Relaxed structures: Zr3Sn on amorphous ZrO2

The learned potential PET-MAD made the oxide and the electrode by melting and quenching. DFT then relaxed the atoms toward forces of 0.1 eV/Å.

A periodic stack of oxide and electrode (O84Sn13Zr79), relaxed in r2SCAN:
176
Lattice="10.5 0 0 0 10.5 0 0 0 25.8443" pbc="T T T"
Zr 6.399 8.45 0.07
Zr 3.848 10.489 0.243
Zr 7.797 1.814 0.345
Zr 3.595 3.404 0.626
O 6.844 10.476 0.825
O 7.383 3.808 0.983
O 1.776 2.61 1.138
O 5.867 6.672 1.114
O 10.175 4.897 1.184
Zr 9.603 6.825 1.22
O 9.707 2.39 1.304
O 4.729 8.962 1.281
O 4.485 1.584 1.538
O 8.021 8.294 1.523
O 2.129 10.374 1.456
O 2.391 7.495 1.746
O 3.909 4.904 1.963
O 10.248 10.401 2.021
Zr 4.208 7.223 2.361
Zr 8.211 10.038 2.473
O 7.61 1.65 2.55
Zr 8.673 3.807 2.614
Zr 0.898 1.756 2.739
O 8.415 5.912 2.781
O 10.411 7.644 2.919
Zr 1.558 8.9 2.963
Zr 5.506 1.194 3.28
O 6.51 9.932 3.65
O 2.593 2.761 3.753
O 5.546 3.104 3.831
O 10.266 3.077 3.762
O 3.473 8.597 3.796
Zr 3.798 4.412 3.936
O 1.312 0.3 4.116
O 4.932 6.228 4.245
Zr 8.92 7.071 4.32
O 8.969 9.315 4.401
O 2.3 5.6 4.477
O 7.992 3.947 4.598
O 4.162 0.666 4.809
O 1.223 8.437 5.162
O 10.04 5.807 5.332
O 7.266 7.447 5.428
O 6.915 1.28 5.649
Zr 2.839 2.084 5.739
Zr 7.168 9.671 5.652
Zr 6.42 3.242 5.787
Zr 9.724 3.583 5.777
Zr 3.336 9.408 5.755
O 4.251 3.656 5.947
Zr 1.447 6.497 5.947
Zr 0.079 10.191 5.861
O 9.702 1.522 6.064
Zr 5.408 6.805 6.12
O 1.233 3.374 6.197
O 5.356 8.936 6.35
O 2.014 0.395 6.564
O 3.316 7.354 6.556
O 8.839 9.667 6.936
O 6.103 5.093 6.984
O 8.124 3.394 7.146
Zr 8.064 1.238 7.646
Zr 4.27 4.144 8.116
Zr 1.385 3.404 8.3
Zr 5.669 9.53 8.492
Zr 2.565 0.253 8.627
Sn 10.312 6.061 8.611
Zr 2.615 7.806 8.702
Zr 9.827 9.006 8.673
Zr 7.184 4.404 8.806
Sn 10.379 1.268 9.762
Zr 5.214 1.945 9.808
Sn 5.105 6.708 9.914
Zr 2.415 5.173 10.39
Zr 7.947 7.418 10.389
Zr 7.707 0.175 10.796
Zr 9.96 4.05 10.769
Zr 4.313 9.787 11.04
Zr 1.081 9.486 11.143
Zr 2.48 2.219 11.332
Zr 0.239 6.889 11.536
Sn 7.386 3.087 11.884
Zr 4.778 4.563 12.138
Zr 3.135 7.403 12.528
Zr 10.303 1.779 12.841
Zr 6.174 7.892 12.833
Zr 5.106 1.526 12.969
Sn 9.041 8.927 12.968
Zr 8.578 5.812 13.211
Zr 1.151 4.795 13.325
Sn 2.444 0.005 13.455
Zr 7.621 0.755 14.027
Zr 3.082 2.845 14.627
Zr 0.823 7.785 14.574
Zr 6.398 4.056 14.756
Sn 9.31 3.262 15.134
Zr 4.696 9.383 15.097
Zr 4.482 6.428 15.195
Zr 0.125 0.296 15.354
Zr 7.597 7.853 15.544
Sn 5.494 1.603 16.045
Sn 1.895 5.413 16.177
Zr 9.444 5.761 16.832
Sn 7.986 0.1 16.876
Zr 0.984 2.858 17.113
Sn 10.161 8.62 17.183
Sn 2.906 0.615 17.286
Zr 4.116 3.83 17.43
Sn 6.467 5.628 17.399
Zr 2.56 8.076 17.52
Zr 5.539 9.361 18.145
O 0.144 3.22 18.877
O 9.568 6.065 19.008
O 2.005 6.789 19.084
O 3.873 8.583 19.187
O 4.786 3.198 19.271
O 7.11 8.407 19.285
O 7.857 2.211 19.632
Zr 0.811 5.13 19.552
O 9.945 0.439 19.909
Zr 6.614 3.745 19.878
Zr 7.923 10.245 19.86
O 5.828 0.041 19.999
Zr 8.208 7.036 20.303
Zr 9.726 2.395 20.479
Zr 3.881 0.1 20.565
Zr 3.286 7.152 20.613
O 4.715 5.718 20.677
O 9.289 8.669 20.747
Zr 3.561 3.746 20.85
O 2.813 1.875 20.921
O 10.165 4.312 21.137
O 7.436 5.234 21.069
O 2.122 5.24 21.238
Zr 0.412 9.791 21.307
O 1.669 8.09 21.536
O 5.5 3.532 21.741
O 4.303 8.825 21.769
O 6.697 7.712 21.866
O 7.763 0.076 22.041
O 0.245 1.418 22.119
O 8.441 2.662 22.126
O 2.33 10.302 22.231
O 4.865 0.856 22.443
Zr 5.837 6.039 22.487
O 9.139 6.569 22.497
Zr 6.107 9.574 22.763
O 3.145 3.463 22.939
Zr 8.933 4.493 22.853
O 3.716 6.6 22.921
Zr 2.254 1.578 23.156
Zr 2.78 8.514 23.33
O 10.204 9.659 23.297
Zr 9.005 1.104 23.413
Zr 5.37 2.56 23.53
Zr 2.07 5.361 23.479
O 6.972 4.652 23.618
O 0.229 4.59 23.83
O 1.37 7.179 23.955
Zr 9.337 7.88 23.955
O 7.587 8.907 24.206
O 6.881 1.533 24.308
O 5.871 6.854 24.42
O 4.926 9.432 24.527
O 9.012 2.967 24.642
O 0.862 1.599 24.661
O 3.734 1.702 24.795
O 2.295 9.817 24.841
O 5.105 3.908 25.193
O 2.28 4.456 25.311
O 8.449 6.433 25.346
O 9.116 0.437 25.385
Zr 6.605 5.313 25.597
Zr 0.313 3.488 25.663
O 10.342 8.327 25.803
Zr 0.486 10.259 25.832

A periodic stack of oxide and electrode (O84Sn13Zr79), relaxed in r2SCAN:
176
Lattice="10.5 0 0 0 10.5 0 0 0 25.1465" pbc="T T T"
Zr 2.58 5.361 0.048
O 5.202 9.979 0.039
Zr 8.46 9.176 0.066
Zr 8.289 2.322 0.245
Zr 6.647 5.991 0.17
O 0.846 0.862 0.444
Zr 2.463 2.121 0.657
O 6.393 1.556 0.832
O 4.725 5.882 0.913
O 7.012 4.095 1.036
O 2.648 7.348 0.963
O 8.723 0.487 1.075
O 8.368 6.42 1.253
O 0.821 5.508 1.507
O 6.992 8.846 1.504
O 3.971 1.196 1.819
Zr 5.322 3.224 1.8
O 2.974 3.954 1.78
O 9.726 8.782 1.791
Zr 9.484 4.835 1.96
Zr 10.377 0.386 2.241
O 9.18 2.724 2.26
Zr 0.941 7.52 2.251
O 4.239 9.02 2.257
Zr 5.909 10.449 2.274
O 1.497 9.553 2.57
O 1.446 1.82 2.677
Zr 4.272 7.059 2.662
O 6.301 6.673 2.945
Zr 8.015 7.799 3.001
O 6.165 1.9 3.176
O 9.861 6.681 3.309
Zr 2.961 0.306 3.407
Zr 2.064 3.692 3.618
O 5.161 4.227 3.615
O 2.349 6.9 3.572
O 7.377 9.6 3.819
O 0.053 4.217 3.952
O 9.744 0.673 4.204
O 4.761 0.06 4.297
O 3.314 2.251 4.269
O 8.063 4.525 4.282
Zr 9.033 2.656 4.407
O 4.553 6.842 4.749
Zr 6.276 5.632 4.879
Zr 5.26 2.392 4.965
O 7.965 7.027 5.013
O 2.211 10.323 5.25
O 2.541 4.599 5.26
Zr 9.597 5.801 5.296
O 7.461 1.778 5.4
Zr 2.733 6.481 5.688
Zr 7.906 10.327 5.669
O 0.684 6.981 5.843
O 10.313 2.488 6.069
O 5.698 4.047 6.102
Zr 0.703 0.667 6.292
O 6.109 9.899 6.431
Zr 4.019 10 6.371
O 9.73 9.71 6.599
O 4.3 1.516 6.658
O 2.898 8.196 6.904
O 9.494 4.829 7.059
Zr 0.772 8.346 7.482
Sn 6.359 7.079 7.839
Zr 0.089 3.156 8.081
Zr 5.329 4.491 8.087
Zr 6.3 9.9 8.494
Zr 3.693 2.059 8.564
Sn 2.474 4.955 8.615
Sn 7.317 2.166 8.665
Zr 8.386 5.092 8.823
Zr 9.297 10.332 8.789
Zr 3.616 7.758 8.882
Zr 1.51 0.507 9.433
Zr 8.406 7.95 9.931
Zr 0.797 7.035 10.256
Sn 4.314 10.058 10.621
Sn 6.361 4.107 10.832
Zr 9.375 2.196 10.917
Zr 5.941 7.242 10.924
Zr 1.169 3.926 11.181
Zr 3.643 5.384 11.437
Zr 7.213 10.479 11.675
Zr 10.129 9.399 11.84
Zr 8.85 5.429 11.884
Zr 4.407 2.037 12.18
Zr 2.43 8.586 12.337
Sn 1.334 1.278 12.434
Sn 7.554 2.663 13.183
Zr 7.796 8.133 13.264
Zr 0.747 6.194 13.47
Zr 5.824 4.913 13.647
Zr 4.894 8.954 13.627
Zr 3.059 3.279 14.028
Zr 10.421 3.522 14.104
Sn 3.497 6.45 14.329
Zr 9.316 0.735 14.368
Sn 0.1 8.713 14.75
Zr 5.849 1.051 14.945
Sn 8.23 5.936 14.942
Zr 2.477 0.286 14.978
Zr 8.143 3.178 16.157
Sn 5.259 3.547 16.226
Zr 7.743 9.138 16.237
Zr 5.675 6.657 16.442
Sn 10.416 5.497 16.544
Zr 2.702 4.694 16.656
Sn 4.616 9.462 16.669
Zr 2.066 7.729 16.755
Zr 0.683 2.642 17.155
Zr 0.129 10.335 17.179
Zr 3.45 1.539 17.772
Zr 6.754 0.985 18.101
O 8.562 10.121 18.084
O 8.107 2.571 18.224
O 5.745 6.313 18.531
O 1.666 7.374 18.791
O 3.036 4.941 18.866
O 5.239 2.256 18.995
Zr 4.96 4.49 19.001
Zr 1.062 5.324 19.221
O 0.582 9.977 19.189
O 0.368 3.069 19.319
Zr 5.861 8.246 19.254
O 7.913 7.924 19.485
O 5.997 10.281 19.628
O 3.095 0.165 19.818
O 9.513 5.251 19.824
Zr 8.844 3.28 19.989
Zr 9.175 9.521 20.01
Zr 2.155 8.77 20.163
Zr 1.26 1.319 20.267
O 4.098 8.059 20.304
O 3.035 2.551 20.396
O 7.116 4.691 20.403
Zr 4.736 1.194 20.715
O 9.524 1.169 20.657
Zr 8.319 6.462 20.86
O 10.052 7.862 20.873
O 6.943 2.076 20.996
O 4.575 4.816 21.172
O 6.271 7.36 21.47
O 1.195 4.609 21.623
O 7.925 9.712 21.618
O 2.188 7.337 21.705
O 1.112 9.918 21.651
Zr 4.158 6.707 21.94
O 8.86 3.514 22.076
Zr 6.359 3.829 22.133
Zr 2.8 3.579 22.234
O 1.492 1.908 22.319
O 5.167 0.026 22.407
Zr 8.224 1.157 22.359
O 4.687 2.525 22.426
O 9.355 6.196 22.652
Zr 0.463 7.683 22.807
Zr 6.35 8.922 22.869
Zr 10.325 4.471 23.257
O 3.44 5.33 23.379
O 6.5 5.241 23.511
O 4.499 7.963 23.547
Zr 0.961 0.323 23.55
O 7.02 2.444 23.652
O 9.615 1.543 23.786
O 9.901 9.183 23.777
O 7.379 10.439 23.946
O 1.821 8.924 23.985
O 0.947 6.138 24.079
Zr 5.25 1.281 24.199
O 7.273 7.76 24.263
O 3.047 0.665 24.369
O 1.733 3.578 24.364
Zr 3.488 9.002 25.026
O 4.343 2.939 25.066
O 9.445 4.072 25.109

A periodic stack of oxide and electrode (O84Sn13Zr79), relaxed in r2SCAN:
176
Lattice="10.5 0 0 0 10.5 0 0 0 25.9668" pbc="T T T"
O 4.812 2.408 0.098
Zr 9.198 8.878 0.348
Zr 7.373 5.604 0.405
Zr 3.965 7.234 0.543
O 2.866 0.268 0.572
Zr 10.22 3.853 0.664
O 5.16 8.923 0.67
O 8.857 2.131 0.766
O 1.428 2.549 0.888
Zr 6.792 2.214 1.119
O 7.733 7.571 1.143
O 2.196 8.057 1.088
O 1.164 5.065 1.245
O 0.278 10.293 1.197
O 5.556 6.189 1.278
O 5.642 0.737 1.805
O 6.684 4.12 1.815
O 10.163 7.747 1.786
O 8.204 10.019 1.927
O 3.576 3.786 2.019
O 8.847 5.197 2.004
Zr 2.216 9.765 2.271
Zr 6.288 9.384 2.357
Zr 9.653 1.044 2.519
Zr 1.26 6.597 2.485
O 3.515 6.643 2.646
O 10.196 3.096 2.776
Zr 4.925 4.995 2.831
Zr 1.929 3.022 3.146
Zr 8.615 7.136 3.102
O 7.793 1.975 3.182
O 4.038 9.701 3.25
O 1.371 0.888 3.322
Zr 8.178 3.947 3.575
O 6.492 7.764 3.592
O 1.76 8.357 3.81
O 1.889 4.896 3.942
O 10.381 6.492 3.976
O 6.114 3.829 4.106
O 3.711 2.234 4.282
O 6.486 10.297 4.397
O 9.561 0.603 4.468
O 7.948 5.719 4.562
Zr 3.426 7.335 4.653
O 8.785 8.36 4.739
O 4.376 5.524 4.823
Zr 4.497 0.43 4.912
O 1.026 2.848 5.12
Zr 0.891 0.811 5.528
Zr 7.943 1.273 5.51
Zr 6.824 8.556 5.545
Zr 4.913 3.546 5.695
Zr 10.484 7.656 5.719
O 4.549 8.644 5.705
O 8.426 3.294 5.846
Zr 1.499 4.633 5.99
O 2.008 6.768 5.964
O 5.85 1.719 6.083
O 2.91 0.351 6.237
O 0.281 9.556 6.371
O 10.201 5.584 6.509
Zr 7.942 5.36 6.644
O 3.141 3.558 6.705
O 7.815 9.948 6.83
O 6.492 7.041 6.933
O 6.027 4.564 6.996
Zr 4.079 9.242 7.701
Zr 6.339 0.571 8.04
Zr 2.619 1.82 7.968
Zr 9.634 10.432 8.011
Zr 9.184 2.856 8.192
Zr 5.335 5.925 8.421
Zr 7.561 8.133 8.527
Zr 10.124 6.407 8.566
Sn 1.743 9.779 9.248
Sn 1.4 4.075 9.255
Sn 6.28 3.073 9.705
Zr 2.54 6.997 9.89
Zr 4.311 0.948 10.449
Zr 7.868 5.702 10.353
Zr 5.338 8.183 10.718
Zr 9.932 8.623 10.684
Zr 0.665 1.46 10.84
Zr 7.529 0.33 10.985
Zr 3.828 4.334 11.035
Sn 8.793 3.085 11.489
Zr 0.223 5.387 11.553
Zr 2.469 9.352 12.038
Sn 6.079 5.775 12.646
Sn 2.812 2.121 12.831
Zr 3.254 6.652 12.903
Zr 7.804 8.241 12.883
Zr 6.153 2.725 12.958
Zr 5.081 10.251 13.236
Zr 9.662 10.405 13.203
Sn 0.388 7.614 13.559
Zr 10.26 2.54 13.99
Zr 8.703 5.357 14.018
Zr 1.515 4.765 14.287
Zr 1.956 10.451 14.776
Zr 7.172 0.33 15.069
Zr 5.776 7.821 15.072
Zr 5.027 4.979 15.243
Sn 4.498 2.003 15.4
Zr 2.705 7.607 15.593
Sn 7.423 3.218 15.777
Zr 9.342 8.26 15.989
Sn 9.945 0.639 16.222
Sn 10.143 3.871 16.715
Zr 4.233 10.07 16.889
Sn 2.727 5.002 16.963
Zr 2.05 2.123 17.255
Zr 7.82 5.849 17.323
Sn 6.976 8.963 17.515
Zr 1.361 9.398 17.75
Zr 0.415 6.433 17.924
Zr 3.705 7.326 18.639
O 3.672 9.429 18.905
O 1.668 7.748 19.221
O 0.854 0.331 19.296
O 2.602 2.5 19.312
O 7.678 5.535 19.36
O 5.582 7.437 19.649
Zr 2.254 4.394 19.919
O 3.78 5.649 19.941
Zr 2.917 0.532 19.958
O 0.421 5.589 20.036
O 7.642 0.338 20.256
O 5.644 3.584 20.3
O 8.665 2.783 20.447
Zr 6.097 9.345 20.44
Zr 5.862 5.58 20.5
O 5.016 0.681 20.64
Zr 9.763 0.838 20.613
Zr 9.05 4.729 20.744
Zr 6.65 2.028 20.923
Zr 0.819 7.872 21.064
O 10.053 9.412 21.246
O 2.229 9.477 21.288
O 0.748 1.925 21.503
O 7.41 5.084 21.902
O 4.756 8.643 21.898
O 2.419 4.346 21.952
O 7.292 8.603 21.998
O 9.71 7.122 22.224
O 5.106 5.973 22.438
O 8.866 0.681 22.629
O 10.024 4.446 22.569
O 1.882 7.187 22.727
O 6.902 2.475 22.881
Zr 1.103 3.141 23.03
Zr 3.076 9.05 23.082
Zr 9.034 9.126 23.125
Zr 6.285 4.384 23.543
Zr 3.315 5.665 23.507
Zr 5.985 8.06 23.541
O 4.371 3.964 23.938
Zr 10.413 6.1 23.864
O 4.766 9.909 24.047
O 1.682 10.055 24.065
O 1.479 4.854 24.337
O 3.966 7.535 24.338
Zr 8.339 1.709 24.356
O 2.346 2.191 24.402
O 7.571 8.812 24.549
O 6.575 6.222 24.581
O 10.278 2.554 24.656
O 10.079 7.964 24.67
O 9.538 0.004 24.938
O 7.266 3.669 25.236
Zr 1.031 0.821 25.415
O 6.84 0.921 25.412
O 9.339 5.333 25.399
O 3.465 5.492 25.658
Zr 4.782 0.346 25.799
Zr 3.169 3.486 25.86
